Relaxed structures from a DFT study of the fcc Ir(111) / 7 atomic planes of N-terminated WC-type TaN(0001) / fcc Ir(111) junction

They can include metastable forms and reference structures, such as a clean host or a free molecule. Learned potentials proposed many of the starting structures, and made any amorphous part.

The stack (Ir154N52Ta39), relaxed in r2SCAN under constraints:
245
Lattice="10.7794 0 0 -5.3897 9.3352 0 0 0 43" pbc="T T F"
Ir 0 1.556 6.5
Ir 2.695 1.556 6.5
Ir 5.39 1.556 6.5
Ir 8.085 1.556 6.5
Ir -1.347 3.89 6.5
Ir 1.347 3.89 6.5
Ir 4.042 3.89 6.5
Ir 6.737 3.89 6.5
Ir -2.695 6.223 6.5
Ir 0 6.223 6.5
Ir 2.695 6.223 6.5
Ir 5.39 6.223 6.5
Ir -4.042 8.557 6.5
Ir -1.347 8.557 6.5
Ir 1.347 8.557 6.5
Ir 4.042 8.557 6.5
Ir 1.347 0.778 8.73
Ir 4.042 0.778 8.73
Ir 6.737 0.778 8.73
Ir 9.432 0.778 8.73
Ir 0 3.112 8.73
Ir 2.695 3.112 8.73
Ir 5.39 3.112 8.73
Ir 8.085 3.112 8.73
Ir -1.347 5.446 8.73
Ir 1.347 5.446 8.73
Ir 4.042 5.446 8.73
Ir 6.737 5.446 8.73
Ir -2.695 7.779 8.73
Ir 0 7.779 8.73
Ir 2.695 7.779 8.73
Ir 5.39 7.779 8.73
Ir 1.337 2.331 10.944
Ir 4.033 2.327 10.922
Ir 6.735 2.331 10.928
Ir 9.428 2.335 10.948
Ir -2.692 4.673 10.948
Ir -0.002 4.671 10.948
Ir 2.698 4.669 10.938
Ir 5.391 4.666 10.936
Ir -1.347 7.001 10.949
Ir 4.044 7.003 10.938
Ir -2.704 9.333 10.941
Ir 0 9.331 10.927
Ir 2.697 9.331 10.933
Ir 5.38 9.328 10.948
Ir 1.355 7 10.951
Ir 6.733 7.004 10.951
Ir 5.374 1.536 13.143
Ir 4.073 3.892 13.144
Ir 8.063 1.498 13.176
Ir -0.066 1.577 13.21
Ir 2.655 1.588 13.162
Ir -1.356 3.916 13.188
Ir 1.337 3.93 13.179
Ir 6.779 3.893 13.168
Ir 0.009 6.216 13.193
Ir 5.427 6.248 13.188
Ir -2.68 6.255 13.19
Ir 2.756 6.25 13.215
Ir -1.37 8.549 13.176
Ir 1.336 8.509 13.167
Ir 4.046 8.533 13.164
Ir -4.079 8.589 13.204
Ir 6.66 0.643 15.295
Ir 3.966 0.802 15.308
Ir 5.454 3.061 15.308
Ir 2.738 3.209 15.324
Ir 4.265 5.428 15.332
Ir 9.298 0.417 15.373
Ir 1.221 0.961 15.354
Ir 8.153 2.922 15.391
Ir -0.017 3.433 15.391
Ir 6.999 5.369 15.372
Ir 1.532 5.616 15.414
Ir -0.16 7.682 15.359
Ir -2.863 7.9 15.386
N 2 6.505 17.139
N 4.088 8.727 17.099
N 6.583 0.157 17.221
N 0.871 1.468 17.237
N 8.639 2.274 17.208
N -0.085 4.37 17.155
N -2.96 5.136 17.164
N 4.835 5.825 17.177
N -0.867 7.229 17.156
N -3.748 7.973 17.164
N 3.727 0.81 17.274
N 5.682 2.948 17.274
N 2.847 3.603 17.269
Ta 8.266 0.573 18.344
Ta -1.297 5.578 18.348
Ta 6.552 6.305 18.326
Ta 3.65 7.059 18.31
Ta 0.785 7.743 18.32
Ta -2.113 8.433 18.349
Ta -5.04 9.151 18.33
Ta 5.353 1.276 18.412
Ta 2.433 1.981 18.418
Ta -0.451 2.708 18.36
Ta 7.405 3.465 18.352
Ta 4.494 4.18 18.391
Ta 1.587 4.867 18.352
N 6.598 0.083 19.847
N 8.671 2.244 19.84
N -0.052 4.391 19.837
N 7.815 5.11 19.831
N 4.911 5.843 19.839
N 2.013 6.558 19.826
N -0.877 7.26 19.829
N -3.792 7.969 19.828
N 4.099 8.706 19.828
N 3.681 0.787 19.866
N 0.777 1.515 19.861
N 5.754 2.97 19.859
N 2.837 3.686 19.868
Ta 8.252 0.564 21.247
Ta 5.345 1.277 21.245
Ta 7.413 3.44 21.239
Ta -1.297 5.589 21.237
Ta 6.576 6.309 21.242
Ta 3.675 7.032 21.248
Ta 0.781 7.742 21.242
Ta -2.126 8.45 21.24
Ta 2.432 1.994 21.263
Ta -0.464 2.717 21.252
Ta 4.501 4.166 21.252
Ta 1.601 4.879 21.255
Ta -5.027 9.178 21.252
N 6.601 0.077 22.642
N 3.677 0.785 22.635
N 8.663 2.241 22.647
N 5.752 2.967 22.629
N 7.819 5.109 22.642
N -0.877 7.257 22.647
N 0.786 1.508 22.658
N 2.836 3.68 22.656
N -0.057 4.402 22.663
N 4.913 5.846 22.659
N 2.016 6.555 22.67
N -3.79 7.973 22.655
N 4.105 8.711 22.674
Ta 5.361 1.275 24.07
Ta 2.424 1.962 24.137
Ta -0.462 2.726 24.129
Ta 7.403 3.442 24.11
Ta 4.488 4.17 24.116
Ta -1.317 5.593 24.134
Ta -2.125 8.446 24.115
Ta 8.281 0.582 24.157
Ta 1.577 4.857 24.168
Ta 6.545 6.318 24.152
Ta 3.662 7.059 24.178
Ta 0.809 7.743 24.165
Ta -5.015 9.173 24.188
N 3.759 0.789 25.23
N 5.691 2.934 25.216
N 6.589 0.151 25.262
N 0.769 1.557 25.324
N 8.668 2.293 25.295
N 2.848 3.617 25.262
N 7.748 5.098 25.266
N 4.842 5.821 25.328
N -0.853 7.292 25.277
N -3.747 7.959 25.331
N -0.143 4.388 25.352
N 2.023 6.494 25.351
N 4.093 8.714 25.397
Ir 9.376 0.347 27.142
Ir 1.275 0.878 27.1
Ir -0.963 5.004 27.059
Ir 7.087 5.268 27.125
Ir 1.623 5.575 27.067
Ir -0.149 7.577 27.107
Ir -2.864 7.838 27.113
Ir 6.723 0.511 27.203
Ir 4.034 0.694 27.192
Ir 8.211 2.812 27.16
Ir 5.53 2.954 27.191
Ir 2.788 3.116 27.178
Ir 4.333 5.307 27.162
Ir 0.022 1.42 29.297
Ir 8.145 1.356 29.329
Ir 2.716 1.458 29.326
Ir -1.248 3.718 29.31
Ir 1.426 3.771 29.332
Ir 6.855 3.753 29.339
Ir -2.582 6.113 29.316
Ir 0.109 6.056 29.298
Ir 2.841 6.112 29.284
Ir 5.516 6.101 29.306
Ir -4.003 8.44 29.314
Ir -1.306 8.43 29.328
Ir 1.404 8.373 29.339
Ir 4.122 8.393 29.329
Ir 5.451 1.403 29.354
Ir 4.144 3.753 29.351
Ir -2.61 4.527 31.549
Ir 0.081 4.52 31.549
Ir -1.265 6.857 31.548
Ir 1.433 6.852 31.544
Ir 1.42 2.19 31.556
Ir 4.113 2.185 31.58
Ir 6.813 2.193 31.572
Ir 9.514 2.184 31.56
Ir 2.779 4.531 31.563
Ir 5.469 4.525 31.567
Ir 4.127 6.864 31.558
Ir 6.814 6.861 31.552
Ir -2.626 9.19 31.559
Ir 0.075 9.188 31.571
Ir 2.771 9.187 31.564
Ir 5.459 9.188 31.555
Ir 1.428 0.635 33.77
Ir 4.122 0.635 33.77
Ir 6.817 0.635 33.77
Ir 9.512 0.635 33.77
Ir 0.08 2.968 33.77
Ir 2.775 2.968 33.77
Ir 5.47 2.968 33.77
Ir 8.165 2.968 33.77
Ir -1.267 5.302 33.77
Ir 1.428 5.302 33.77
Ir 4.122 5.302 33.77
Ir 6.817 5.302 33.77
Ir -2.615 7.636 33.77
Ir 0.08 7.636 33.77
Ir 2.775 7.636 33.77
Ir 5.47 7.636 33.77
Ir 0.08 1.413 36
Ir 2.775 1.413 36
Ir 5.47 1.413 36
Ir 8.165 1.413 36
Ir -1.267 3.746 36
Ir 1.428 3.746 36
Ir 4.122 3.746 36
Ir 6.817 3.746 36
Ir -2.615 6.08 36
Ir 0.08 6.08 36
Ir 2.775 6.08 36
Ir 5.47 6.08 36
Ir -3.962 8.414 36
Ir -1.267 8.414 36
Ir 1.428 8.414 36
Ir 4.122 8.414 36

The stack (Ir155N52Ta39), relaxed in r2SCAN under constraints:
246
Lattice="10.7794 0 0 -5.3897 9.3352 0 0 0 43" pbc="T T F"
Ir 0 1.556 6.5
Ir 2.695 1.556 6.5
Ir 5.39 1.556 6.5
Ir 8.085 1.556 6.5
Ir -1.347 3.89 6.5
Ir 1.347 3.89 6.5
Ir 4.042 3.89 6.5
Ir 6.737 3.89 6.5
Ir -2.695 6.223 6.5
Ir 0 6.223 6.5
Ir 2.695 6.223 6.5
Ir 5.39 6.223 6.5
Ir -4.042 8.557 6.5
Ir -1.347 8.557 6.5
Ir 1.347 8.557 6.5
Ir 4.042 8.557 6.5
Ir 1.347 0.778 8.73
Ir 4.042 0.778 8.73
Ir 6.737 0.778 8.73
Ir 9.432 0.778 8.73
Ir 0 3.112 8.73
Ir 2.695 3.112 8.73
Ir 5.39 3.112 8.73
Ir 8.085 3.112 8.73
Ir -1.347 5.446 8.73
Ir 1.347 5.446 8.73
Ir 4.042 5.446 8.73
Ir 6.737 5.446 8.73
Ir -2.695 7.779 8.73
Ir 0 7.779 8.73
Ir 2.695 7.779 8.73
Ir 5.39 7.779 8.73
Ir 8.089 0.002 10.938
Ir -1.345 2.336 10.95
Ir 4.037 2.332 10.935
Ir 6.735 2.342 10.931
Ir -2.696 4.669 10.938
Ir 2.695 4.668 10.945
Ir 5.382 4.673 10.934
Ir -1.349 6.997 10.947
Ir 1.353 6.996 10.946
Ir 4.048 7.005 10.939
Ir 6.731 7.004 10.939
Ir -2.698 9.334 10.934
Ir 0.004 9.334 10.926
Ir 5.388 9.332 10.949
Ir 1.34 2.333 10.95
Ir 0.001 4.662 10.954
Ir 5.397 1.554 13.15
Ir 8.093 1.54 13.174
Ir -0.039 1.554 13.205
Ir 2.661 1.581 13.179
Ir -1.331 3.881 13.184
Ir 1.327 3.867 13.192
Ir 4.072 3.89 13.169
Ir 6.776 3.897 13.153
Ir -0.007 6.198 13.191
Ir 2.709 6.171 13.196
Ir 5.408 6.246 13.19
Ir -2.683 6.266 13.174
Ir 1.335 8.526 13.158
Ir 4.033 8.516 13.203
Ir -4.085 8.586 13.181
Ir -1.371 8.583 13.156
Ir 6.73 0.722 15.321
Ir 4.032 0.843 15.32
Ir 5.497 3.118 15.31
Ir 6.824 5.485 15.308
Ir -0.088 7.798 15.349
Ir -2.816 7.92 15.328
Ir 9.388 0.601 15.389
Ir 1.269 0.987 15.386
Ir 8.182 3.045 15.357
Ir 2.79 3.194 15.398
Ir 1.264 5.328 15.391
Ir 4.216 5.501 15.384
Ir 2.59 7.638 15.352
Ir -1.374 5.491 15.472
N 0.138 4.749 17.076
N -2.753 5.416 17.128
N 0.96 1.838 17.169
N 8.883 2.62 17.174
N 3.03 3.975 17.228
N 5.035 6.141 17.163
N 2.231 7.028 17.24
N -3.522 8.257 17.183
N 4.292 9.098 17.184
N 6.763 0.485 17.295
N 3.941 1.093 17.285
N 5.848 3.246 17.271
N -0.607 7.663 17.272
Ta 0.581 0.164 18.341
Ta -0.253 3.083 18.339
Ta 6.758 6.618 18.336
Ta 8.465 0.944 18.372
Ta 5.54 1.628 18.448
Ta 2.603 2.317 18.358
Ta 7.592 3.78 18.359
Ta 4.675 4.518 18.388
Ta 1.793 5.243 18.357
Ta -1.09 5.932 18.361
Ta 3.901 7.386 18.368
Ta 0.997 8.093 18.437
Ta -1.942 8.774 18.398
N 0.982 1.861 19.844
N 8.861 2.592 19.845
N 0.148 4.751 19.827
N -2.765 5.448 19.83
N 6.799 0.433 19.895
N 3.862 1.139 19.876
N 5.944 3.312 19.872
N 3.024 4.031 19.853
N 5.11 6.182 19.857
N 2.221 6.894 19.878
N -0.684 7.591 19.88
N -3.59 8.31 19.855
N 4.311 9.052 19.856
Ta -0.265 3.063 21.248
Ta 7.61 3.783 21.249
Ta 0.563 0.19 21.267
Ta 8.453 0.911 21.272
Ta 5.537 1.625 21.269
Ta 2.627 2.341 21.257
Ta 4.697 4.507 21.261
Ta 1.8 5.221 21.267
Ta -1.1 5.932 21.259
Ta 6.775 6.65 21.255
Ta 3.878 7.375 21.281
Ta 0.981 8.086 21.292
Ta -1.933 8.795 21.267
N 5.95 3.313 22.643
N 6.802 0.428 22.673
N 3.87 1.134 22.65
N 0.985 1.858 22.663
N 8.865 2.59 22.659
N 3.035 4.022 22.663
N 0.143 4.745 22.674
N -2.762 5.451 22.657
N 5.114 6.186 22.676
N 2.217 6.896 22.7
N -0.682 7.599 22.676
N -3.594 8.316 22.673
N 4.307 9.059 22.698
Ta 5.559 1.622 24.092
Ta 2.622 2.308 24.141
Ta -0.261 3.072 24.137
Ta 7.603 3.787 24.124
Ta 4.687 4.513 24.127
Ta -1.929 8.791 24.137
Ta 0.572 0.184 24.203
Ta 8.481 0.929 24.178
Ta 1.776 5.201 24.184
Ta -1.119 5.937 24.153
Ta 6.743 6.661 24.169
Ta 3.862 7.403 24.203
Ta 1.008 8.087 24.198
N 3.954 1.136 25.246
N 5.891 3.283 25.232
N 6.788 0.499 25.285
N 0.97 1.903 25.335
N 8.871 2.642 25.311
N 3.047 3.958 25.274
N -2.834 5.442 25.283
N 5.043 6.16 25.345
N -0.658 7.637 25.3
N -3.552 8.303 25.348
N 0.056 4.731 25.366
N 2.222 6.835 25.375
N 4.293 9.06 25.417
Ir 1.471 1.228 27.115
Ir -0.765 5.349 27.074
Ir 7.285 5.617 27.141
Ir 1.818 5.919 27.089
Ir 0.047 7.924 27.128
Ir -2.669 8.187 27.131
Ir 9.572 0.698 27.16
Ir 6.919 0.86 27.223
Ir 4.229 1.043 27.209
Ir 8.407 3.161 27.175
Ir 5.726 3.303 27.207
Ir 2.984 3.465 27.193
Ir 4.529 5.657 27.18
Ir 8.34 1.706 29.347
Ir 0.217 1.769 29.313
Ir 2.911 1.808 29.342
Ir -1.053 4.067 29.327
Ir 1.621 4.12 29.348
Ir 0.304 6.404 29.316
Ir -2.388 6.463 29.334
Ir 3.037 6.461 29.303
Ir 5.711 6.45 29.324
Ir 4.318 8.743 29.346
Ir -3.808 8.79 29.332
Ir -1.112 8.779 29.346
Ir 5.645 1.753 29.371
Ir 4.339 4.103 29.368
Ir 7.05 4.103 29.355
Ir 1.599 8.721 29.357
Ir 0.264 0.202 31.573
Ir 2.959 0.205 31.576
Ir 5.66 0.203 31.589
Ir 8.356 0.201 31.582
Ir -1.071 2.534 31.577
Ir 1.615 2.54 31.574
Ir 4.308 2.535 31.597
Ir 7.008 2.543 31.589
Ir -2.415 4.877 31.567
Ir 0.276 4.869 31.567
Ir 2.975 4.88 31.58
Ir 5.664 4.875 31.585
Ir -3.77 7.21 31.569
Ir -1.07 7.206 31.566
Ir 1.628 7.201 31.561
Ir 4.322 7.213 31.575
Ir 1.623 0.984 33.787
Ir 4.317 0.984 33.787
Ir 7.012 0.984 33.787
Ir 9.707 0.984 33.787
Ir 0.275 3.318 33.787
Ir 2.97 3.318 33.787
Ir 5.665 3.318 33.787
Ir 8.36 3.318 33.787
Ir -1.072 5.652 33.787
Ir 1.623 5.652 33.787
Ir 4.317 5.652 33.787
Ir 7.012 5.652 33.787
Ir -2.42 7.985 33.787
Ir 0.275 7.985 33.787
Ir 2.97 7.985 33.787
Ir 5.665 7.985 33.787
Ir 0.275 1.762 36.017
Ir 2.97 1.762 36.017
Ir 5.665 1.762 36.017
Ir 8.36 1.762 36.017
Ir -1.072 4.096 36.017
Ir 1.623 4.096 36.017
Ir 4.317 4.096 36.017
Ir 7.012 4.096 36.017
Ir -2.42 6.43 36.017
Ir 0.275 6.43 36.017
Ir 2.97 6.43 36.017
Ir 5.665 6.43 36.017
Ir -3.767 8.763 36.017
Ir -1.072 8.763 36.017
Ir 1.623 8.763 36.017
Ir 4.317 8.763 36.017

The stack (Ir156N52Ta39), relaxed in r2SCAN under constraints:
247
Lattice="10.7794 0 0 -5.3897 9.3352 0 0 0 43" pbc="T T F"
Ir 1.148 1.485 6.5
Ir 3.843 1.485 6.5
Ir 6.538 1.485 6.5
Ir 9.233 1.485 6.5
Ir -0.199 3.818 6.5
Ir 2.496 3.818 6.5
Ir 5.191 3.818 6.5
Ir 7.886 3.818 6.5
Ir -1.546 6.152 6.5
Ir 1.148 6.152 6.5
Ir 3.843 6.152 6.5
Ir 6.538 6.152 6.5
Ir -2.894 8.486 6.5
Ir -0.199 8.486 6.5
Ir 2.496 8.486 6.5
Ir 5.191 8.486 6.5
Ir -0.199 0.707 8.73
Ir 2.496 0.707 8.73
Ir 5.191 0.707 8.73
Ir 7.886 0.707 8.73
Ir -1.546 3.04 8.73
Ir 1.148 3.04 8.73
Ir 3.843 3.04 8.73
Ir 6.538 3.04 8.73
Ir -2.894 5.374 8.73
Ir -0.199 5.374 8.73
Ir 2.496 5.374 8.73
Ir 5.191 5.374 8.73
Ir -4.241 7.708 8.73
Ir -1.546 7.708 8.73
Ir 1.148 7.708 8.73
Ir 3.843 7.708 8.73
Ir 2.494 2.27 10.943
Ir 5.195 2.262 10.936
Ir -1.551 4.588 10.95
Ir 1.148 4.602 10.949
Ir 3.838 4.601 10.936
Ir 6.533 4.592 10.94
Ir -2.902 6.926 10.942
Ir -0.201 6.922 10.946
Ir 2.497 6.929 10.938
Ir 5.189 6.927 10.938
Ir -4.246 9.269 10.936
Ir -1.548 9.262 10.933
Ir 1.154 9.257 10.938
Ir 3.847 9.261 10.945
Ir -0.204 2.27 10.954
Ir 7.895 2.26 10.952
Ir 1.145 1.524 13.179
Ir 3.857 1.481 13.174
Ir 6.561 1.452 13.169
Ir 9.238 1.504 13.211
Ir -0.223 3.818 13.204
Ir 2.518 3.827 13.174
Ir 5.225 3.794 13.168
Ir 7.899 3.792 13.194
Ir -1.583 6.135 13.171
Ir 1.123 6.124 13.205
Ir 3.843 6.141 13.153
Ir 6.535 6.162 13.164
Ir -2.911 8.505 13.169
Ir -0.213 8.464 13.175
Ir 2.478 8.464 13.164
Ir 5.185 8.528 13.178
Ir 2.504 0.78 15.349
Ir 6.684 2.911 15.338
Ir 5.206 5.392 15.304
Ir -1.645 7.7 15.34
Ir 3.833 7.688 15.288
Ir 5.209 0.636 15.351
Ir 7.893 0.557 15.42
Ir -0.204 0.91 15.378
Ir 3.982 3.044 15.374
Ir 1.245 3.158 15.373
Ir -0.395 5.281 15.356
Ir -3.022 5.386 15.413
Ir 1.052 7.562 15.414
Ir -4.334 7.832 15.413
Ir 2.589 5.404 15.497
N -0.417 1.737 17.214
N 7.386 2.584 17.209
N 1.638 3.859 17.245
N -1.153 4.731 17.185
N 6.693 5.409 17.191
N 3.666 6.074 17.184
N 2.852 9.069 17.243
N 5.338 0.431 17.329
N 2.486 1.024 17.328
N 4.468 3.226 17.302
N 0.841 6.931 17.303
N -1.977 7.6 17.311
N 5.857 8.223 17.283
Ta 0.804 0.588 18.434
Ta 8.698 1.356 18.396
Ta 5.79 2.09 18.441
Ta -0.022 3.471 18.389
Ta 7.898 4.213 18.374
Ta 4.968 4.934 18.4
Ta 2.059 5.627 18.418
Ta -0.802 6.353 18.435
Ta -3.709 7.056 18.42
Ta 4.128 7.788 18.392
Ta 1.25 8.55 18.448
Ta 2.873 2.757 18.466
Ta -1.661 9.236 18.492
N 5.389 0.386 19.942
N 2.468 1.087 19.944
N -0.432 1.803 19.9
N 7.457 2.541 19.893
N 4.551 3.264 19.92
N 1.65 3.961 19.908
N -1.236 4.676 19.887
N 6.633 5.402 19.878
N 3.722 6.118 19.877
N 0.842 6.835 19.919
N -2.073 7.553 19.924
N 5.78 8.264 19.904
N 2.898 8.994 19.902
Ta 0.815 0.609 21.322
Ta 8.701 1.332 21.308
Ta 5.801 2.058 21.324
Ta 2.892 2.769 21.335
Ta -0.004 3.483 21.3
Ta 7.876 4.203 21.281
Ta 4.968 4.922 21.302
Ta 2.067 5.639 21.316
Ta -0.83 6.357 21.303
Ta -3.742 7.073 21.299
Ta 4.136 7.792 21.308
Ta 1.241 8.517 21.33
Ta -1.667 9.234 21.337
N 5.385 0.384 22.738
N 2.473 1.088 22.738
N -0.419 1.807 22.72
N 7.467 2.528 22.705
N 4.556 3.249 22.729
N 1.647 3.967 22.726
N -1.242 4.679 22.685
N 6.624 5.39 22.685
N 3.72 6.115 22.72
N 0.822 6.845 22.716
N -2.085 7.557 22.701
N 5.787 8.262 22.711
N 2.898 8.992 22.726
Ta 7.885 4.193 24.149
Ta 0.805 0.602 24.221
Ta 8.723 1.329 24.214
Ta 5.811 2.043 24.223
Ta 2.891 2.767 24.222
Ta 0.016 3.496 24.209
Ta 4.964 4.892 24.21
Ta 2.065 5.654 24.217
Ta -0.837 6.373 24.161
Ta -3.756 7.063 24.159
Ta 4.125 7.772 24.216
Ta 1.227 8.533 24.227
Ta -1.691 9.246 24.228
N -1.249 4.726 25.291
N 6.664 5.364 25.291
N -2.129 7.53 25.298
N 5.338 0.376 25.394
N 2.422 1.124 25.404
N -0.402 1.847 25.384
N 7.511 2.542 25.35
N 4.547 3.183 25.4
N 1.699 3.993 25.398
N 3.743 6.077 25.385
N 0.781 6.873 25.357
N 5.779 8.215 25.355
N 2.899 8.992 25.38
Ir 4.479 0.351 27.204
Ir 1.749 0.571 27.185
Ir 0.005 2.581 27.204
Ir 8.082 2.664 27.243
Ir 5.35 2.867 27.186
Ir 1.56 4.836 27.187
Ir 4.174 5.341 27.199
Ir 0.37 7.307 27.244
Ir 5.598 7.639 27.242
Ir -1.199 4.991 27.251
Ir 6.864 5.178 27.251
Ir -2.395 7.439 27.255
Ir 2.88 8.988 27.308
Ir 0.213 1.197 29.386
Ir 2.916 1.217 29.388
Ir 5.57 1.225 29.388
Ir 8.256 1.181 29.42
Ir -1.187 3.49 29.402
Ir 1.537 3.496 29.386
Ir 6.882 3.541 29.402
Ir 4.2 3.554 29.387
Ir 0.206 5.826 29.402
Ir 2.869 5.848 29.384
Ir -2.506 5.868 29.411
Ir 5.554 5.915 29.402
Ir -3.826 8.236 29.403
Ir -1.106 8.199 29.406
Ir 1.561 8.197 29.421
Ir 4.221 8.227 29.416
Ir 1.538 1.974 31.639
Ir 4.23 1.981 31.64
Ir 6.915 1.974 31.634
Ir 9.616 1.972 31.629
Ir 0.188 4.302 31.632
Ir 2.878 4.309 31.639
Ir 5.568 4.313 31.633
Ir 8.266 4.309 31.642
Ir -1.157 6.64 31.642
Ir 1.54 6.636 31.635
Ir 4.226 6.65 31.627
Ir 6.925 6.648 31.641
Ir -2.5 8.983 31.633
Ir 0.194 8.976 31.629
Ir 5.581 8.986 31.633
Ir 2.883 8.978 31.663
Ir 1.534 0.419 33.848
Ir 4.229 0.419 33.848
Ir 6.924 0.419 33.848
Ir 9.619 0.419 33.848
Ir 0.187 2.753 33.848
Ir 2.882 2.753 33.848
Ir 5.577 2.753 33.848
Ir 8.272 2.753 33.848
Ir -1.16 5.087 33.848
Ir 1.534 5.087 33.848
Ir 4.229 5.087 33.848
Ir 6.924 5.087 33.848
Ir -2.508 7.421 33.848
Ir 0.187 7.421 33.848
Ir 2.882 7.421 33.848
Ir 5.577 7.421 33.848
Ir 0.187 1.197 36.078
Ir 2.882 1.197 36.078
Ir 5.577 1.197 36.078
Ir 8.272 1.197 36.078
Ir -1.16 3.531 36.078
Ir 1.534 3.531 36.078
Ir 4.229 3.531 36.078
Ir 6.924 3.531 36.078
Ir -2.508 5.865 36.078
Ir 0.187 5.865 36.078
Ir 2.882 5.865 36.078
Ir 5.577 5.865 36.078
Ir -3.855 8.199 36.078
Ir -1.16 8.199 36.078
Ir 1.534 8.199 36.078
Ir 4.229 8.199 36.078
